Relaxed point defects in PtNi5Zn2 (I4/mmm)

Each is one defect in a periodic cell, named by the atoms that it adds and removes. Nearby atoms may have rearranged, and its site needn't be the most stable one. Unless it was free, the lattice is the bulk crystal's, which may come from another functional.

One Zn vacancy (Ni40Pt8Zn15, net moment 23.9 μB), relaxed in r2SCAN:
63
Lattice="-10.1675 0 0 0 -10.1675 0 5.0838 5.0838 7.3014" pbc="T T T"
Zn -7.632 -10.157 0
Pt -5.084 -10.165 0
Zn -2.535 -10.157 0
Pt 0 -10.082 0
Ni -7.681 -7.626 0
Zn -5.084 -7.626 0
Ni -2.487 -7.626 0
Pt 0 -5.169 0
Zn -7.632 -5.095 0
Pt -5.084 -5.086 0
Zn -2.535 -5.095 0
Ni -7.625 -2.542 0
Zn -5.084 -2.542 0
Ni -2.542 -2.542 0
Zn 0 -2.542 0
Ni -6.361 -8.894 1.823
Ni -3.807 -8.894 1.823
Ni -1.257 -8.872 1.815
Ni 1.257 -8.872 1.815
Ni -6.361 -6.358 1.823
Ni -3.807 -6.358 1.823
Ni -1.257 -6.379 1.815
Ni 1.257 -6.379 1.815
Ni -8.901 -3.826 1.811
Ni -6.355 -3.814 1.821
Ni -3.812 -3.814 1.821
Ni -1.266 -3.826 1.811
Ni -8.901 -1.257 1.811
Ni -6.355 -1.27 1.821
Ni -3.812 -1.27 1.821
Ni -1.266 -1.257 1.811
Pt -7.628 -2.542 3.64
Zn -5.084 -2.542 3.647
Pt -2.539 -2.542 3.64
Zn 0 -2.542 3.643
Ni -5.084 -5.081 3.651
Zn -2.542 -5.084 3.651
Ni 0 -5.087 3.651
Zn 2.542 -5.084 3.651
Ni -5.084 -0.003 3.651
Zn -2.542 0 3.651
Ni 0 0.003 3.651
Zn 2.542 0 3.651
Zn -5.084 2.542 3.659
Pt -2.545 2.542 3.661
Zn 0 2.542 3.654
Pt 2.545 2.542 3.661
Ni -3.818 -6.341 5.491
Ni 3.818 -6.341 5.491
Ni -6.341 -3.788 5.487
Ni -3.826 -3.788 5.487
Ni -1.277 -3.81 5.478
Ni 1.277 -3.81 5.478
Ni -6.341 -1.295 5.487
Ni -3.826 -1.295 5.487
Ni -1.277 -1.274 5.478
Ni 1.277 -1.274 5.478
Ni -3.818 1.257 5.491
Ni -1.271 1.27 5.48
Ni 1.271 1.27 5.48
Ni 3.818 1.257 5.491
Ni -1.271 3.814 5.48
Ni 1.271 3.814 5.48
